Relaxed point defects in Ti5CAl2N2 (R3m)

Each is one defect in a periodic cell, named by the atoms that it adds and removes. Nearby atoms may have rearranged, and its site needn't be the most stable one. Unless it was free, the lattice is the bulk crystal's, which may come from another functional.

One N vacancy (Al18C9N17Ti45), relaxed in r2SCAN:
89
Lattice="-3.0115 3.4774 16.0207 -7.5289 -4.3468 16.0207 -1.5058 -0.8694 32.0415" pbc="T T T"
Ti -3.012 -1.739 6.918
Ti -1.507 0.869 6.916
N -1.506 -0.869 8.065
Al -3.017 -1.742 11.449
Al -1.505 0.876 11.449
Ti -4.486 -2.59 13.646
Ti -3.004 -0.006 13.675
N -4.521 -0.873 14.78
N -1.506 -0.869 14.77
N -3.01 1.744 14.78
Ti -3.026 -1.747 16.041
Ti -4.51 0.866 16.046
C -4.52 -2.61 17.303
C -3.011 0 17.314
Ti -6.022 -3.477 18.413
Ti -4.504 -0.87 18.44
Ti -1.504 -0.869 18.418
Ti -3.004 1.729 18.44
Al -7.524 -4.344 20.7
Al -6.025 -1.745 20.699
Al -3.004 -1.735 20.704
Al -4.514 0.868 20.701
Ti -6.023 -3.478 22.937
Ti -7.53 -0.869 22.938
Ti -4.519 -0.869 22.934
Ti -1.506 -0.87 22.943
Ti -3.013 1.738 22.936
N -7.529 -2.609 24.084
N -4.517 -2.608 24.082
N -6.023 0 24.083
N -3.013 0.001 24.084
Ti -7.528 -4.346 25.238
Ti -6.021 -1.738 25.235
Ti -3.012 -1.739 25.235
Ti -4.517 0.869 25.239
Al -6.024 -3.478 27.474
Al -7.535 -0.865 27.467
Al -4.518 -0.865 27.474
Al -1.496 -0.864 27.468
Al -3.005 1.736 27.47
Ti -7.539 -4.353 29.694
Ti -9.035 -1.777 29.668
Ti -6.043 -1.729 29.718
Ti -2.995 -1.729 29.719
Ti -4.519 0.879 29.696
N -7.53 -2.604 30.801
N -4.517 -2.608 30.782
N -6.028 -0.001 30.801
N -3.007 -0.001 30.8
Ti -9.034 -3.461 32.062
Ti -6.03 -3.481 32.068
Ti -7.482 -0.896 32.109
Ti -4.517 -0.861 32.067
Ti -1.551 -0.896 32.11
C -7.529 -4.347 33.334
C -9.034 -1.735 33.323
C -6.026 -1.737 33.337
C -3.008 -1.737 33.336
C -4.517 0.87 33.334
Ti -4.515 -2.607 34.441
Ti -7.536 -2.618 34.461
Ti -6.016 0.012 34.46
Ti -3.016 0.011 34.461
Al -9.035 -3.486 36.726
Al -6.027 -3.48 36.722
Al -7.536 -0.868 36.72
Al -4.516 -0.866 36.722
Ti -7.529 -2.61 38.959
Ti -6.024 -0.001 38.955
N -7.529 -4.347 40.108
N -9.035 -1.739 40.105
N -6.023 -1.739 40.104
N -4.518 0.868 40.105
Ti -9.035 -3.476 41.266
Ti -6.021 -3.476 41.266
Ti -7.528 -0.868 41.256
Ti -4.517 -0.869 41.259
Al -7.528 -2.616 43.488
Al -6.02 -0.002 43.495
Ti -9.068 -3.459 45.689
Ti -7.531 -0.891 45.739
N -9.031 -1.742 46.822
Ti -10.526 -2.616 48.082
Ti -7.529 -2.554 48.13
C -9.031 -3.479 49.344
C -7.529 -0.873 49.358
Ti -9.047 -1.74 50.481
Al -10.548 -2.604 52.746
Ti -10.539 -2.61 57.286
